Relaxed surfaces of LaHf4N6 (Cmcm)

Miller indices refer to the conventional cell with roughly a = 3.2 Å, b = 10.7 Å, c = 16.5 Å. A slab's termination, or an adsorbate's site, needn't be the most stable one. Unless it was free, the lattice is the bulk crystal's, which may come from another functional.

A (001) slab (8 Hf, 2 La and 12 N atoms), relaxed in RPBE with the first 16 atoms held:
22
Lattice="3.2521 0 0 1.6261 5.3873 0 0 0 30.7367" pbc="T T F"
La 3.252 1.75 6.658
N 1.626 3.33 6.693
N 1.626 0.358 8.156
Hf 1.626 4.249 8.487
N 3.252 2.898 9.394
Hf 1.626 1.405 9.966
N 0 0 10.748
Hf 3.252 3.982 11.529
N 1.626 2.484 12.109
Hf 3.252 1.133 13.004
N 3.252 5.047 13.312
N 3.252 1.897 14.925
La 1.626 3.763 14.925
N 3.252 5.047 16.538
Hf 3.252 1.133 16.846
N 1.626 2.484 17.741
Hf 3.252 3.942 18.301
N 3.252 0.013 19.153
Hf 1.626 1.494 19.947
N 3.252 2.945 20.412
Hf 1.626 4.485 21.102
N 1.626 0.255 21.616

A (001) slab (8 Hf, 2 La and 12 N atoms), relaxed in RPBE with the first 16 atoms held:
22
Lattice="3.2521 0 0 1.6261 5.3873 0 0 0 30.7367" pbc="T T F"
N 1.626 0.284 6.615
Hf 1.626 4.512 7.123
N 3.252 2.975 7.817
Hf 1.626 1.522 8.288
N 3.252 0.036 9.079
Hf 3.252 3.982 9.916
N 1.626 2.484 10.496
Hf 3.252 1.133 11.391
N 3.252 5.047 11.698
N 3.252 1.897 13.312
La 1.626 3.763 13.312
N 3.252 5.047 14.925
Hf 3.252 1.133 15.233
N 1.626 2.484 16.127
Hf 3.252 3.982 16.708
N 0 0 17.489
Hf 1.626 1.394 18.278
N 3.252 2.89 18.846
Hf 1.626 4.236 19.756
N 1.626 0.346 20.086
N 1.626 3.318 21.549
La 3.252 1.738 21.586

A (001) slab with H added as an adsorbate (1 H, 16 Hf, 4 La and 24 N atoms), relaxed in RPBE with the first 32 atoms held:
45
Lattice="1.6261 5.3873 0 -6.5042 0 0 0 0 30.7367" pbc="T T F"
N -4.878 0.284 6.615
N -1.626 0.284 6.615
Hf -4.878 4.512 7.123
Hf -1.626 4.512 7.123
N -3.252 2.975 7.817
N 0 2.975 7.817
Hf -4.878 1.522 8.288
Hf -1.626 1.522 8.288
N -3.252 0.036 9.079
N 0 0.036 9.079
Hf -3.252 3.982 9.916
Hf 0 3.982 9.916
N -4.878 2.484 10.496
N -1.626 2.484 10.496
Hf -3.252 1.133 11.391
Hf 0 1.133 11.391
N -3.252 5.047 11.698
N 0 5.047 11.698
N -3.252 1.897 13.312
N 0 1.897 13.312
La -4.878 3.763 13.312
La -1.626 3.763 13.312
N -3.252 5.047 14.925
N 0 5.047 14.925
Hf -3.252 1.133 15.233
Hf 0 1.133 15.233
N -4.878 2.484 16.127
N -1.626 2.484 16.127
Hf -3.252 3.982 16.708
Hf 0 3.982 16.708
N -3.252 0 17.489
N 0 0 17.489
Hf -4.882 1.381 18.328
Hf -1.621 1.375 18.325
N -3.26 2.873 18.789
N 0.007 2.873 18.788
Hf -4.875 4.217 19.848
Hf -1.629 4.23 19.779
N -4.879 0.282 20.095
N -1.625 0.285 20.091
N -1.632 3.264 21.498
N -4.871 3.272 21.598
La -3.218 1.695 21.816
La -0.037 1.725 21.842
H -1.641 1.291 23.55

A (001) slab with H added as an adsorbate (1 H, 16 Hf, 4 La and 24 N atoms), relaxed in RPBE with the first 32 atoms held:
45
Lattice="1.6261 5.3873 0 -6.5042 0 0 0 0 30.7367" pbc="T T F"
La -3.252 1.75 6.658
La 0 1.75 6.658
N -4.878 3.33 6.693
N -1.626 3.33 6.693
N -4.878 0.358 8.156
N -1.626 0.358 8.156
Hf -4.878 4.249 8.487
Hf -1.626 4.249 8.487
N -3.252 2.898 9.394
N 0 2.898 9.394
Hf -4.878 1.405 9.966
Hf -1.626 1.405 9.966
N -3.252 0 10.748
N 0 0 10.748
Hf -3.252 3.982 11.529
Hf 0 3.982 11.529
N -4.878 2.484 12.109
N -1.626 2.484 12.109
Hf -3.252 1.133 13.004
Hf 0 1.133 13.004
N -3.252 5.047 13.312
N 0 5.047 13.312
N -3.252 1.897 14.925
N 0 1.897 14.925
La -4.878 3.763 14.925
La -1.626 3.763 14.925
N -3.252 5.047 16.538
N 0 5.047 16.538
Hf -3.252 1.133 16.846
Hf 0 1.133 16.846
N -4.878 2.484 17.741
N -1.626 2.484 17.741
Hf -3.264 3.945 18.311
Hf 0.01 3.955 18.326
N -3.243 0.024 19.147
N -0.009 0.031 19.139
Hf -1.617 1.535 19.865
Hf -4.884 1.499 19.954
N -0.012 2.972 20.433
N -3.24 2.955 20.463
Hf -4.834 4.449 21.069
Hf -1.667 4.45 21.06
N -4.878 0.26 21.643
N -1.626 0.228 21.786
H -1.629 0.86 22.59

A (001) slab with H added as an adsorbate (1 H, 16 Hf, 4 La and 24 N atoms), relaxed in RPBE with the first 32 atoms held:
45
Lattice="1.6261 5.3873 0 -6.5042 0 0 0 0 30.7367" pbc="T T F"
La -3.252 1.75 6.658
La 0 1.75 6.658
N -4.878 3.33 6.693
N -1.626 3.33 6.693
N -4.878 0.358 8.156
N -1.626 0.358 8.156
Hf -4.878 4.249 8.487
Hf -1.626 4.249 8.487
N -3.252 2.898 9.394
N 0 2.898 9.394
Hf -4.878 1.405 9.966
Hf -1.626 1.405 9.966
N -3.252 0 10.748
N 0 0 10.748
Hf -3.252 3.982 11.529
Hf 0 3.982 11.529
N -4.878 2.484 12.109
N -1.626 2.484 12.109
Hf -3.252 1.133 13.004
Hf 0 1.133 13.004
N -3.252 5.047 13.312
N 0 5.047 13.312
N -3.252 1.897 14.925
N 0 1.897 14.925
La -4.878 3.763 14.925
La -1.626 3.763 14.925
N -3.252 5.047 16.538
N 0 5.047 16.538
Hf -3.252 1.133 16.846
Hf 0 1.133 16.846
N -4.878 2.484 17.741
N -1.626 2.484 17.741
Hf -3.283 3.95 18.334
Hf 0.031 3.963 18.327
N 0 0.046 19.052
N -1.627 5.357 19.188
Hf -4.909 1.429 19.969
Hf -1.6 1.435 19.952
N -3.241 2.905 20.378
N -0.009 2.907 20.393
Hf -1.628 4.426 21.158
Hf -4.88 4.334 21.469
N -4.878 0.208 21.599
N -1.628 0.211 21.598
H -4.891 3.466 23.121
